Relaxed surfaces of AlGeFe6 (R-3m)

Miller indices refer to the conventional cell with roughly a = 4.1 Å, c = 19.9 Å. A slab's termination, or an adsorbate's site, needn't be the most stable one. Unless it was free, the lattice is the bulk crystal's, which may come from another functional.

A (0001) slab with AlFe4Ge2 beyond the crystal's formula (Al2Fe10Ge3, net moment 23.5 μB), relaxed in r2SCAN:
15
Lattice="4.0892 0 0 -2.0446 3.5413 0 0 0 25.7713" pbc="T T F"
Ge 0 0 7.127
Fe 2.045 1.18 8.023
Fe 0 2.361 8.568
Al 0 0 9.672
Fe 2.045 1.18 10.399
Fe 0 2.361 11.185
Fe 0 0 12.119
Ge 2.045 1.18 12.886
Fe 0 2.361 13.652
Fe 0 0 14.586
Fe 2.045 1.18 15.373
Al 0 2.361 16.1
Fe 0 0 17.203
Fe 2.045 1.18 17.749
Ge 0 2.361 18.644

A (0001) slab with AlFe4Ge5 beyond the crystal's formula (Al4Fe22Ge8, net moment 54.2 μB), relaxed in r2SCAN:
34
Lattice="4.0892 0 0 0 7.0827 0 0 0 27.4053" pbc="T T F"
Ge 0 6.955 6.887
Ge 2.045 3.785 7.005
Ge 2.045 1.222 7.795
Fe 0 4.744 7.82
Fe 0 2.443 8.764
Fe 2.045 5.867 8.803
Fe 0 0.052 9.48
Fe 2.045 3.532 9.536
Al 0 4.773 10.358
Al 2.045 1.163 10.471
Fe 0 2.391 11.199
Fe 2.045 5.894 11.252
Fe 0 0.024 12.014
Fe 2.045 3.54 12.02
Fe 2.045 1.185 12.933
Fe 0 4.732 12.876
Ge 0 2.361 13.703
Ge 2.045 5.902 13.703
Fe 2.045 3.537 14.472
Fe 0 7.073 14.529
Fe 2.045 1.181 15.385
Fe 0 4.698 15.391
Fe 0 2.331 16.206
Fe 2.045 5.911 16.153
Al 2.045 3.559 16.935
Al 0 7.032 17.048
Fe 2.045 1.189 17.869
Fe 0 4.669 17.926
Fe 0 2.279 18.641
Fe 2.045 5.937 18.602
Ge 2.045 3.5 19.611
Fe 0 7.06 19.585
Ge 2.045 0.937 20.4
Ge 0 4.85 20.518

A (0001) slab with Ge beyond the crystal's formula (Al2Fe12Ge3, net moment 29.7 μB), relaxed in r2SCAN:
17
Lattice="4.0892 0 0 -2.0446 3.5413 0 0 0 27.4053" pbc="T T F"
Ge 0 0 7.159
Fe 2.045 1.18 7.749
Fe 0 2.361 8.743
Fe 0 0 9.597
Al 2.045 1.18 10.351
Fe 0 2.361 11.222
Fe 0 0 12.045
Fe 2.045 1.18 12.874
Ge 0 2.361 13.703
Fe 0 0 14.531
Fe 2.045 1.18 15.361
Fe 0 2.361 16.183
Al 0 0 17.054
Fe 2.045 1.18 17.809
Fe 0 2.361 18.663
Fe 0 0 19.657
Ge 2.045 1.18 20.246

A (0001) slab with AlFe2Ge2 beyond the crystal's formula (Al2Fe8Ge3, net moment 19.5 μB), relaxed in r2SCAN:
13
Lattice="4.0892 0 0 -2.0446 3.5413 0 0 0 24.0464" pbc="T T F"
Ge 0 0 6.986
Fe 2.045 1.18 7.726
Al 0 2.361 8.756
Fe 0 0 9.54
Fe 2.045 1.18 10.306
Fe 0 2.361 11.242
Ge 0 0 12.023
Fe 2.045 1.18 12.804
Fe 0 2.361 13.74
Fe 0 0 14.506
Al 2.045 1.18 15.29
Fe 0 2.361 16.321
Ge 0 0 17.06

A (0001) slab with Al3Fe4Ge3 beyond the crystal's formula (Al6Fe22Ge6, net moment 54.1 μB), relaxed in r2SCAN:
34
Lattice="4.0892 0 0 0 7.0827 0 0 0 27.4053" pbc="T T F"
Ge 0 6.934 6.969
Ge 2.045 3.663 7.063
Al 2.045 1.181 7.781
Fe 0 4.699 7.803
Fe 0 2.43 8.789
Fe 2.045 5.843 8.773
Fe 0 0.057 9.492
Fe 2.045 3.517 9.569
Al 0 4.772 10.349
Al 2.045 1.153 10.455
Fe 0 2.391 11.216
Fe 2.045 5.889 11.245
Fe 0 0.017 12.016
Fe 2.045 3.54 12.037
Fe 2.045 1.18 12.918
Fe 0 4.732 12.874
Ge 0 2.361 13.703
Ge 2.045 5.902 13.703
Fe 2.045 3.542 14.487
Fe 0 7.073 14.531
Fe 2.045 1.182 15.369
Fe 0 4.705 15.39
Fe 0 2.331 16.19
Fe 2.045 5.916 16.16
Al 2.045 3.568 16.95
Al 0 7.032 17.056
Fe 2.045 1.204 17.836
Fe 0 4.665 17.913
Fe 0 2.292 18.616
Fe 2.045 5.962 18.633
Fe 0 0.023 19.602
Al 2.045 3.541 19.624
Ge 2.045 1.059 20.342
Ge 0 4.87 20.436

A (0001) slab with AlGe5 beyond the crystal's formula (Al4Fe18Ge8, net moment 44.1 μB), relaxed in r2SCAN:
30
Lattice="4.0892 0 0 0 7.0827 0 0 0 25.7713" pbc="T T F"
Ge 2.045 3.365 6.771
Ge 0 0.318 6.971
Ge 0 4.813 7.753
Fe 2.045 1.235 8.032
Fe 2.045 5.913 8.54
Fe 0 2.452 8.645
Al 0 0.031 9.618
Al 2.045 3.545 9.655
Fe 0 4.721 10.342
Fe 2.045 1.197 10.417
Fe 2.045 5.905 11.126
Fe 0 2.381 11.212
Fe 2.045 3.56 12.141
Fe 0 7.075 12.089
Ge 2.045 1.18 12.886
Ge 0 4.722 12.886
Fe 2.045 5.883 13.631
Fe 0 2.368 13.682
Fe 2.045 3.538 14.646
Fe 0 7.062 14.559
Fe 2.045 1.164 15.355
Fe 0 4.722 15.429
Al 2.045 5.899 16.116
Al 0 2.33 16.153
Fe 0 6.991 17.126
Fe 2.045 3.53 17.231
Fe 2.045 1.126 17.739
Ge 0 4.631 18.018
Ge 0 2.043 18.8
Ge 2.045 6.079 19.001
